Relaxed crystal structures

LaBr2 (P63/mmc), relaxed in PBE:
{"group": "P6_3/mmc", "cell": {"a": 4.148, "c": 15.705}, "sites": [["La", "2b", 0, 0, 0.25], ["Br", "4f", "1/3", "2/3", 0.1281]]}

La2NiMnO6 (P21/c), relaxed in PBE:
{"group": "P2_1/n", "cell": {"a": 5.518, "b": 5.519, "c": 7.784, "beta": 89.88}, "sites": [["La", "4e", 0.9939, 0.0325, 0.2504], ["Ni", "2b", 0.5, 0, 0], ["Mn", "2c", 0, 0.5, 0], ["O", "4e", 0.0697, 0.4888, 0.2423], ["O", "4e", 0.7264, 0.2888, 0.037], ["O", "4e", 0.2099, 0.2249, 0.9622]]}

La2MgMnO6 (P21/c), relaxed in PBE:
{"group": "P2_1/n", "cell": {"a": 5.534, "b": 5.54, "c": 7.814, "beta": 89.77}, "sites": [["La", "4e", 0.9937, 0.0296, 0.25], ["Mg", "2b", 0.5, 0, 0], ["Mn", "2c", 0, 0.5, 0], ["O", "4e", 0.0714, 0.4868, 0.2399], ["O", "4e", 0.7305, 0.2895, 0.0377], ["O", "4e", 0.209, 0.2283, 0.9611]]}

LiLa2FeO6 (P21/c), relaxed in PBE:
{"group": "P2_1/n", "cell": {"a": 5.489, "b": 5.481, "c": 7.726, "beta": 89.76}, "sites": [["La", "4e", 0.9953, 0.0317, 0.2505], ["Li", "2b", 0.5, 0, 0], ["Fe", "2c", 0, 0.5, 0], ["O", "4e", 0.0645, 0.4904, 0.2365], ["O", "4e", 0.7355, 0.2929, 0.0341], ["O", "4e", 0.2049, 0.2319, 0.9652]]}

CaLa2MnO6 (P21/c), relaxed in PBE:
{"group": "P2_1/n", "cell": {"a": 5.646, "b": 5.837, "c": 8.092, "beta": 89.42}, "sites": [["La", "4e", 0.9857, 0.0511, 0.2513], ["Ca", "2b", 0.5, 0, 0], ["Mn", "2c", 0, 0.5, 0], ["O", "4e", 0.1003, 0.4627, 0.2263], ["O", "4e", 0.7253, 0.3167, 0.049], ["O", "4e", 0.179, 0.2261, 0.9411]]}

La2LuMnO6 (P21/c), relaxed in PBE:
{"group": "P2_1/n", "cell": {"a": 5.732, "b": 6.005, "c": 7.944, "beta": 90.21}, "sites": [["La", "4e", 0.9861, 0.0566, 0.2504], ["Lu", "2b", 0.5, 0, 0], ["Mn", "2c", 0, 0.5, 0], ["O", "4e", 0.0988, 0.4652, 0.2317], ["O", "4e", 0.7089, 0.3122, 0.0471], ["O", "4e", 0.1931, 0.1926, 0.9411]]}

BaLa2CuO5 (P4/mbm), relaxed in PBE:
{"group": "P4/mbm", "cell": {"a": 6.879, "c": 5.909}, "sites": [["La", "4h", 0.1753, 0.6753, 0.5], ["Ba", "2a", 0, 0, 0], ["Cu", "2d", 0, 0.5, 0], ["O", "2b", 0, 0, 0.5], ["O", "8k", 0.3604, 0.8604, 0.2388]]}

La2HgMnO6 (P21/c), relaxed in PBE:
{"group": "P2_1/n", "cell": {"a": 5.65, "b": 6.045, "c": 8.016, "beta": 90.49}, "sites": [["La", "4e", 0.982, 0.0639, 0.2528], ["Hg", "2b", 0.5, 0, 0], ["Mn", "2c", 0, 0.5, 0], ["O", "4e", 0.1141, 0.4473, 0.2243], ["O", "4e", 0.7176, 0.3354, 0.0477], ["O", "4e", 0.1582, 0.2298, 0.9305]]}

LaCrS3 (Pnma), relaxed in PBE:
{"group": "Pnma", "cell": {"a": 6.931, "b": 9.261, "c": 6.34}, "sites": [["La", "4c", 0.0949, 0.25, 0.9649], ["Cr", "4b", 0, 0, 0.5], ["S", "4c", 0.4907, 0.25, 0.093], ["S", "8d", 0.3077, 0.0446, 0.6842]]}

La2InCrO6 (P21/c), relaxed in PBE:
{"group": "P2_1/n", "cell": {"a": 5.65, "b": 5.807, "c": 8.071, "beta": 89.61}, "sites": [["La", "4e", 0.9867, 0.0498, 0.2501], ["In", "2b", 0.5, 0, 0], ["Cr", "2c", 0, 0.5, 0], ["O", "4e", 0.0983, 0.4673, 0.2388], ["O", "4e", 0.7136, 0.3054, 0.0506], ["O", "4e", 0.1918, 0.2146, 0.9455]]}
